Relaxed crystal structures

Cu2MgGeSe4 (Pmn21), relaxed in HSE06:
{"group": "Pmn2_1", "cell": {"a": 8.067, "b": 6.904, "c": 6.591}, "sites": [["Cu", "4b", 0.2479, 0.1761, 0], ["Mg", "2a", 0, 0.3435, 0.4902], ["Ge", "2a", 0, 0.6738, 0.9935], ["Se", "2a", 0, 0.346, 0.8845], ["Se", "2a", 0, 0.6917, 0.3548], ["Se", "4b", 0.2363, 0.8421, 0.8684]]}

CaCu2SiSe4 (Pmn21), relaxed in HSE06:
{"group": "Pmn2_1", "cell": {"a": 8.675, "b": 6.738, "c": 6.512}, "sites": [["Cu", "4b", 0.2461, 0.1896, 0], ["Ca", "2a", 0, 0.3261, 0.4712], ["Si", "2a", 0, 0.6919, 1.0004], ["Se", "2a", 0, 0.3599, 0.9234], ["Se", "2a", 0, 0.7345, 0.3486], ["Se", "4b", 0.2099, 0.8469, 0.8689]]}

Cu2ZnSiSe4 (Pc), relaxed in HSE06:
{"group": "Pn", "cell": {"a": 7.87, "b": 6.77, "c": 6.477, "beta": 90.07}, "sites": [["Zn", "2a", 0.25, 0.1764, 0], ["Cu", "2a", 0.7558, 0.1711, 0.0055], ["Cu", "2a", 0.0043, 0.3484, 0.4986], ["Si", "2a", 0.0033, 0.674, 0.9965], ["Se", "2a", 0.9991, 0.3564, 0.8752], ["Se", "2a", 0.0072, 0.6781, 0.3508], ["Se", "2a", 0.2445, 0.8281, 0.8797], ["Se", "2a", 0.7621, 0.8297, 0.8826]]}

Ag2CdSiSe4 (Pmn21), relaxed in HSE06:
{"group": "Pmn2_1", "cell": {"a": 8.109, "b": 7.384, "c": 6.928}, "sites": [["Ag", "4b", 0.2575, 0.176, 0.005], ["Cd", "2a", 0, 0.6389, 0.0254], ["Si", "2a", 0, 0.3261, 0.5222], ["Se", "2a", 0, 0.3186, 0.1927], ["Se", "2a", 0, 0.614, 0.6385], ["Se", "4b", 0.2283, 0.1703, 0.6256]]}

Ag2ZnSiSe4 (Pmn21), relaxed in HSE06:
{"group": "Pmn2_1", "cell": {"a": 7.815, "b": 7.372, "c": 6.79}, "sites": [["Ag", "4b", 0.2573, 0.1719, 0.005], ["Zn", "2a", 0, 0.6401, 0.028], ["Si", "2a", 0, 0.3362, 0.5229], ["Se", "2a", 0, 0.3432, 0.1867], ["Se", "2a", 0, 0.6167, 0.6601], ["Se", "4b", 0.2391, 0.1765, 0.6184]]}
